Relaxed structures from a DFT study of Hf on Ir's site at the 1/2⟨110⟩ edge dislocation in Ir (Fm-3m)

They can include metastable forms and reference structures, such as a clean host or a free molecule. Learned potentials proposed many of the starting structures, and made any amorphous part.

The defect in the perfect supercell (HfIr287), relaxed in PBEsol with the first 48 atoms held:
288
Lattice="21.6691 0 0 10.8345 19.9043 0 0 0 9.383" pbc="T T T"
Ir 5.417 6.635 0
Ir 8.126 6.635 0
Ir 10.835 6.635 0
Ir 13.543 6.635 0
Ir 9.48 2.212 0.782
Ir 17.606 8.846 0.782
Ir 20.315 8.846 0.782
Ir 23.023 8.846 0.782
Ir 20.315 15.481 0.782
Ir 8.126 4.423 1.564
Ir 10.835 4.423 1.564
Ir 18.96 11.058 1.564
Ir 21.669 11.058 1.564
Ir 9.48 0 2.346
Ir 6.772 6.635 2.346
Ir 9.48 6.635 2.346
Ir 12.189 6.635 2.346
Ir 20.315 13.27 2.346
Ir 16.252 8.846 3.128
Ir 18.96 8.846 3.128
Ir 21.669 8.846 3.128
Ir 24.378 8.846 3.128
Ir 9.48 4.423 3.91
Ir 20.315 11.058 3.91
Ir 5.417 6.635 4.692
Ir 8.126 6.635 4.692
Ir 10.835 6.635 4.692
Ir 13.543 6.635 4.692
Ir 9.48 2.212 5.473
Ir 17.606 8.846 5.473
Ir 20.315 8.846 5.473
Ir 23.023 8.846 5.473
Ir 20.315 15.481 5.473
Ir 8.126 4.423 6.255
Ir 10.835 4.423 6.255
Ir 18.96 11.058 6.255
Ir 21.669 11.058 6.255
Ir 9.48 0 7.037
Ir 6.772 6.635 7.037
Ir 9.48 6.635 7.037
Ir 12.189 6.635 7.037
Ir 20.315 13.27 7.037
Ir 16.252 8.846 7.819
Ir 18.96 8.846 7.819
Ir 21.669 8.846 7.819
Ir 24.378 8.846 7.819
Ir 9.48 4.423 8.601
Ir 20.315 11.058 8.601
Ir 0.013 0.021 0.007
Ir 2.712 0.002 0
Ir 5.421 0.003 0.001
Ir 8.128 0.001 0
Ir 10.832 0 0
Ir 13.539 0.004 0.002
Ir 16.248 0.003 -0.001
Ir 18.948 0.021 0.007
Ir 16.251 6.637 0
Ir 18.96 6.636 0
Ir 21.669 6.637 0
Ir 24.379 6.637 0
Ir 8.125 13.266 0.001
Ir 10.835 13.266 0.001
Ir 13.543 13.269 -0.001
Ir 16.254 13.269 -0.001
Ir 18.962 13.269 -0.001
Ir 21.668 13.269 0
Ir 24.376 13.268 -0.001
Ir 27.087 13.269 -0.001
Ir 1.371 2.239 0.789
Ir 4.068 2.214 0.783
Ir 6.774 2.212 0.783
Ir 12.187 2.213 0.783
Ir 14.892 2.214 0.783
Ir 17.589 2.239 0.789
Ir 20.314 2.216 0.781
Ir 6.771 8.844 0.783
Ir 9.48 8.845 0.781
Ir 12.19 8.845 0.783
Ir 14.897 8.845 0.783
Ir 25.732 8.845 0.783
Ir 9.48 15.462 0.797
Ir 12.185 15.483 0.778
Ir 14.899 15.482 0.779
Ir 17.608 15.48 0.782
Ir 23.021 15.48 0.781
Ir 25.731 15.482 0.779
Ir 28.445 15.483 0.779
Ir 2.71 4.425 1.564
Ir 5.419 4.425 1.565
Ir 13.541 4.425 1.564
Ir 16.25 4.425 1.564
Ir 18.961 4.429 1.562
Ir 21.669 4.43 1.563
Ir 8.124 11.053 1.565
Ir 10.836 11.053 1.565
Ir 13.544 11.057 1.564
Ir 16.253 11.057 1.563
Ir 24.377 11.056 1.563
Ir 27.086 11.057 1.563
Ir 10.846 17.694 1.58
Ir 13.546 17.694 1.565
Ir 16.258 17.692 1.567
Ir 18.963 17.693 1.563
Ir 21.666 17.693 1.564
Ir 24.37 17.692 1.567
Ir 27.082 17.694 1.565
Ir 29.783 17.693 1.581
Ir 1.358 0.004 2.344
Ir 4.064 0 2.345
Ir 6.774 0.001 2.346
Ir 12.186 0.001 2.346
Ir 14.896 0.001 2.344
Ir 17.602 0.005 2.343
Ir 4.063 6.633 2.346
Ir 14.898 6.633 2.346
Ir 17.605 6.637 2.346
Ir 20.315 6.635 2.347
Ir 23.025 6.637 2.346
Ir 12.188 13.27 2.346
Ir 14.9 13.268 2.344
Ir 17.607 13.269 2.345
Ir 23.023 13.269 2.345
Ir 25.73 13.268 2.344
Ir 28.442 13.269 2.346
Ir 31.149 19.901 2.342
Ir 9.48 13.243 2.365
Ir 2.712 2.213 3.131
Ir 5.419 2.212 3.129
Ir 8.126 2.212 3.128
Ir 10.834 2.212 3.128
Ir 13.541 2.212 3.128
Ir 16.248 2.213 3.131
Ir 18.958 2.214 3.121
Ir 21.671 2.214 3.122
Ir 5.418 8.848 3.128
Ir 8.126 8.844 3.128
Ir 10.835 8.844 3.128
Ir 13.542 8.847 3.128
Ir 10.836 15.481 3.132
Ir 13.546 15.479 3.124
Ir 16.254 15.481 3.127
Ir 18.961 15.48 3.127
Ir 21.668 15.481 3.127
Ir 24.375 15.48 3.127
Ir 27.083 15.479 3.125
Ir 29.794 15.48 3.132
Ir 4.065 4.425 3.911
Ir 6.772 4.423 3.91
Ir 12.188 4.423 3.91
Ir 14.895 4.424 3.911
Ir 17.605 4.425 3.909
Ir 20.315 4.425 3.908
Ir 23.024 4.424 3.909
Ir 6.771 11.056 3.91
Ir 9.48 11.056 3.911
Ir 12.19 11.056 3.91
Ir 14.9 11.057 3.908
Ir 17.607 11.058 3.909
Ir 23.023 11.058 3.909
Ir 25.73 11.057 3.908
Ir 12.223 17.692 3.91
Ir 14.909 17.693 3.91
Ir 17.611 17.693 3.91
Ir 20.315 17.693 3.91
Ir 23.019 17.692 3.909
Ir 25.721 17.692 3.909
Ir 28.407 17.693 3.909
Ir 31.149 17.693 3.909
Ir 0.001 0.001 4.687
Ir 2.712 0.002 4.694
Ir 5.42 0.001 4.692
Ir 8.127 0.001 4.692
Ir 10.834 0.001 4.692
Ir 13.541 0 4.692
Ir 16.249 0.002 4.695
Ir 18.959 0 4.686
Ir 16.253 6.634 4.691
Ir 18.96 6.637 4.691
Ir 21.669 6.637 4.691
Ir 24.377 6.633 4.691
Ir 8.124 13.267 4.697
Ir 10.837 13.267 4.698
Ir 13.547 13.268 4.688
Ir 16.254 13.269 4.691
Ir 18.961 13.269 4.691
Ir 21.669 13.269 4.691
Ir 24.376 13.269 4.691
Ir 27.083 13.268 4.688
Ir 1.353 2.212 5.473
Ir 4.065 2.213 5.475
Ir 6.772 2.212 5.474
Ir 12.188 2.212 5.474
Ir 14.895 2.213 5.475
Ir 17.607 2.211 5.473
Ir 20.315 2.238 5.454
Ir 6.77 8.844 5.473
Ir 9.48 8.846 5.472
Ir 12.19 8.844 5.473
Ir 14.897 8.848 5.473
Ir 25.732 8.848 5.473
Ir 9.481 15.484 5.477
Ir 12.193 15.476 5.476
Ir 14.899 15.48 5.475
Ir 17.609 15.48 5.473
Ir 23.021 15.48 5.473
Ir 25.731 15.481 5.475
Ir 28.437 15.477 5.476
Ir 10.847 17.692 6.238
Ir 29.784 17.692 6.239
Ir 2.709 4.424 6.256
Ir 5.418 4.425 6.256
Ir 13.542 4.424 6.256
Ir 16.251 4.424 6.256
Ir 18.959 4.428 6.254
Ir 21.671 4.428 6.254
Ir 8.127 11.051 6.256
Ir 10.834 11.052 6.257
Ir 13.545 11.056 6.255
Ir 16.254 11.056 6.255
Ir 24.375 11.056 6.255
Ir 27.085 11.056 6.255
Ir 13.547 17.692 6.254
Ir 16.259 17.693 6.252
Ir 18.963 17.693 6.255
Ir 21.667 17.693 6.256
Ir 24.371 17.693 6.252
Ir 27.084 17.692 6.254
Ir 1.35 -0.002 7.04
Ir 4.064 -0.001 7.04
Ir 6.774 0.001 7.038
Ir 12.186 0.001 7.037
Ir 14.896 -0.001 7.04
Ir 17.61 -0.002 7.041
Ir 20.315 0.02 7.022
Ir 4.063 6.636 7.037
Ir 14.898 6.636 7.037
Ir 17.605 6.636 7.036
Ir 20.315 6.636 7.038
Ir 23.024 6.637 7.037
Ir 12.207 13.242 7.03
Ir 28.424 13.242 7.03
Ir 9.481 13.265 7.038
Ir 14.903 13.267 7.037
Ir 17.608 13.268 7.036
Ir 23.021 13.269 7.036
Ir 25.727 13.267 7.036
Ir 2.708 2.212 7.82
Ir 5.419 2.213 7.82
Ir 8.127 2.212 7.819
Ir 10.833 2.212 7.82
Ir 13.541 2.212 7.82
Ir 16.252 2.212 7.82
Ir 18.96 2.215 7.818
Ir 21.67 2.216 7.818
Ir 5.416 8.844 7.819
Ir 8.126 8.844 7.819
Ir 10.835 8.845 7.819
Ir 13.544 8.844 7.819
Ir 10.847 15.461 7.813
Ir 13.547 15.479 7.819
Ir 16.256 15.477 7.817
Ir 18.963 15.481 7.819
Ir 21.667 15.481 7.819
Ir 24.374 15.478 7.818
Ir 27.083 15.479 7.819
Ir 29.782 15.46 7.812
Ir 4.064 4.424 8.601
Ir 6.773 4.423 8.601
Ir 12.188 4.424 8.601
Ir 14.897 4.424 8.6
Ir 17.605 4.429 8.598
Ir 20.315 4.422 8.599
Ir 23.024 4.429 8.599
Ir 6.771 11.052 8.603
Ir 9.48 11.059 8.603
Ir 12.19 11.052 8.604
Ir 14.898 11.057 8.602
Ir 17.607 11.057 8.601
Ir 23.022 11.058 8.601
Ir 25.73 11.057 8.601
Ir 12.215 17.692 8.601
Ir 14.929 17.693 8.599
Ir 17.605 17.692 8.601
Ir 20.315 17.693 8.601
Ir 23.025 17.693 8.601
Ir 25.701 17.692 8.602
Ir 28.415 17.693 8.601
Hf 31.149 17.693 8.601
